Relaxed crystal structures

SrC3 (R-3m), relaxed in r2SCAN+rVV10:
{"group": "R-3m", "cell": {"a": 4.314, "c": 26.141}, "sites": [["Sr", "6c", 0, 0, 0.4258], ["C", "18f", 0.3335, 0, 0]]}

SrC3 (Immm), relaxed in r2SCAN+rVV10:
{"group": "Immm", "cell": {"a": 11.563, "b": 4.306, "c": 4.428}, "sites": [["Sr", "4e", 0.3358, 0, 0], ["C", "8m", 0.107, 0, 0.1544], ["C", "4i", 0, 0, 0.3343]]}

SrC3 (Pnnm), relaxed in r2SCAN+rVV10:
{"group": "Pnnm", "cell": {"a": 9.562, "b": 5.288, "c": 4.43}, "sites": [["Sr", "4g", 0.3268, 0.1437, 0.5], ["C", "8h", 0.0923, 0.1639, 0.1558], ["C", "4e", 0, 0, 0.3359]]}

SrC3 (C2/m), relaxed in r2SCAN+rVV10:
{"group": "C2/m", "cell": {"a": 7.534, "b": 4.269, "c": 15.885, "beta": 106.68}, "sites": [["Sr", "4i", 0.4315, 0, 0.1631], ["Sr", "4i", 0.8109, 0, 0.3863], ["C", "4g", 0, 0.3332, 0], ["C", "8j", 0.1667, 0.1668, 0.0002], ["C", "4i", 0.163, 0, 0.2391], ["C", "4i", 0.0581, 0, 0.2883], ["C", "4i", 0.5537, 0, 0.4761]]}

SrC2 (C2/m), relaxed in r2SCAN+rVV10:
{"group": "C2/m", "cell": {"a": 7.691, "b": 4.078, "c": 4.088, "beta": 118.29}, "sites": [["Sr", "2a", 0, 0, 0], ["C", "4i", 0.5915, 0, 0.6041]]}

SrC3 (C2/m), relaxed in r2SCAN+rVV10:
{"group": "C2/m", "cell": {"a": 13.053, "b": 7.601, "c": 8.781, "beta": 103}, "sites": [["Sr", "4i", 0.2172, 0, 0.7711], ["Sr", "4i", 0.2791, 0, 0.194], ["Sr", "8j", 0.03, 0.2509, 0.2093], ["C", "2a", 0, 0, 0], ["C", "2b", 0, 0.5, 0], ["C", "4i", 0.0546, 0, 0.4921], ["C", "4i", 0.0983, 0, 0.9832], ["C", "4i", 0.2768, 0, 0.4941], ["C", "4i", 0.3889, 0, 0.5037], ["C", "4i", 0.397, 0, 0.9868], ["C", "8j", 0.0576, 0.3328, 0.5128], ["C", "8j", 0.1116, 0.1661, 0.5025], ["C", "8j", 0.2197, 0.1669, 0.4844]]}

SrC3 (P63/mmc), relaxed in r2SCAN+rVV10:
{"group": "P6_3/mmc", "cell": {"a": 4.324, "c": 20.879}, "sites": [["Sr", "4f", "1/3", "2/3", 0.1171], ["Sr", "2b", 0, 0, 0.25], ["C", "2d", "1/3", "2/3", 0.75], ["C", "4f", "1/3", "2/3", 0.6858], ["C", "12i", 0.3336, 0, 0]]}

SrC3 (P-1), relaxed in r2SCAN+rVV10:
{"group": "P-1", "cell": {"a": 7.56, "b": 7.474, "c": 12.253, "alpha": 104.99, "beta": 93.52, "gamma": 59.65}, "sites": [["Sr", "2i", -0.01, 0.26, 1.0003], ["Sr", "2i", 0.5097, 0.2404, 1.0001], ["Sr", "2i", 1.0362, 0.2398, 0.294], ["Sr", "2i", 0.3754, 0.5533, 0.2942], ["Sr", "2i", 0.7106, 0.8814, 0.2634], ["C", "2i", 0.7262, 0.3292, 0.158], ["C", "2i", 0.2266, 0.3286, 0.1581], ["C", "2i", 0.6399, 0.5315, 0.1522], ["C", "2i", 0.0989, 0.5307, 0.1552], ["C", "2i", 0.8144, 0.1208, 0.1514], ["C", "2i", 0.3554, 0.1242, 0.1561], ["C", "2i", 0.1109, 0.1125, 0.5027], ["C", "2i", 0.4445, 0.111, 0.5001], ["C", "2i", 0.7781, 0.1097, 0.4972], ["C", "2i", 0.1111, 0.4453, 0.5018], ["C", "2i", 0.4444, 0.4437, 0.4986], ["C", "2i", 0.7776, 0.4447, 0.4996], ["C", "2i", 0.111, 0.7781, 0.5003], ["C", "2i", 0.4437, 0.7809, 0.5048], ["C", "2i", 0.7779, 0.7759, 0.4949]]}

SrC3 (C2/m), relaxed in r2SCAN+rVV10:
{"group": "C2/m", "cell": {"a": 7.507, "b": 4.279, "c": 15.658, "beta": 96.92}, "sites": [["Sr", "4i", 0.3717, 0, 0.1572], ["Sr", "4i", 0.8474, 0, 0.3887], ["C", "4g", 0, 0.3329, 0], ["C", "8j", 0.1667, 0.1668, 0.0004], ["C", "4i", 0.1683, 0, 0.2946], ["C", "4i", 0.0443, 0, 0.233], ["C", "4i", 0.5592, 0, 0.4747]]}

SrC3 (P21/c), relaxed in r2SCAN+rVV10:
{"group": "P2_1/a", "cell": {"a": 7.487, "b": 4.339, "c": 15.014, "beta": 95.34}, "sites": [["Sr", "4e", 0.3618, 0.9472, 0.1647], ["Sr", "4e", 0.7892, 0.074, 0.3876], ["C", "4e", 0.0001, 0.3332, 0.0011], ["C", "4e", 0.1668, 0.1658, 0.0016], ["C", "4e", 0.1664, 0.8326, -0.0013], ["C", "4e", 0.0291, 0.0868, 0.2462], ["C", "4e", 0.1186, 0.8809, 0.2892], ["C", "4e", 0.4523, 0.8938, 0.4821]]}

SrC3 (C2/m), relaxed in r2SCAN+rVV10:
{"group": "C2/m", "cell": {"a": 7.526, "b": 4.269, "c": 30.675, "beta": 95.18}, "sites": [["Sr", "4i", 0.3969, 0, 0.052], ["Sr", "4i", 0.7903, 0, 0.2142], ["Sr", "4i", 0.0757, 0, 0.3259], ["Sr", "4i", 0.3585, 0, 0.4416], ["C", "4i", 0.0723, 0, 0.0125], ["C", "8j", 0.4246, 0.3332, 0.1329], ["C", "8j", 0.5912, 0.1668, 0.1331], ["C", "8j", 0.2578, 0.1668, 0.1328], ["C", "4i", 0.4896, 0, 0.2521], ["C", "4i", 0.3637, 0, 0.2766], ["C", "4i", 0.7769, 0, 0.3698], ["C", "4i", 0.6526, 0, 0.3945], ["C", "4i", 0.061, 0, 0.4874]]}

SrC3 (Pm), relaxed in r2SCAN+rVV10:
{"group": "Pm", "cell": {"a": 7.523, "b": 4.281, "c": 11.699, "beta": 83.66}, "sites": [["Sr", "1a", 0.3, 0, 0.216], ["Sr", "1b", 0.8055, 0.5, 0.2195], ["Sr", "1a", 0.4915, 0, 0.4937], ["Sr", "1b", 0.0078, 0.5, 0.5056], ["Sr", "1a", 0.708, 0, 0.7959], ["Sr", "1b", 0.2048, 0.5, 0.7893], ["C", "1a", 0.9724, 0, 0.3225], ["C", "1a", 0.8281, 0, 0.3895], ["C", "1b", 0.4734, 0.5, 0.318], ["C", "1b", 0.3237, 0.5, 0.3798], ["C", "1a", 0.1808, 0, 0.6264], ["C", "1a", 0.0311, 0, 0.6888], ["C", "2c", 0.0054, 0.3332, 0.0037], ["C", "2c", 0.5052, 0.1669, 0.0059], ["C", "2c", 0.1721, 0.1671, 0.0036], ["C", "2c", 0.8384, 0.1668, 0.0057], ["C", "2c", 0.6715, 0.3331, 0.0067], ["C", "2c", 0.339, 0.333, 0.0031]]}
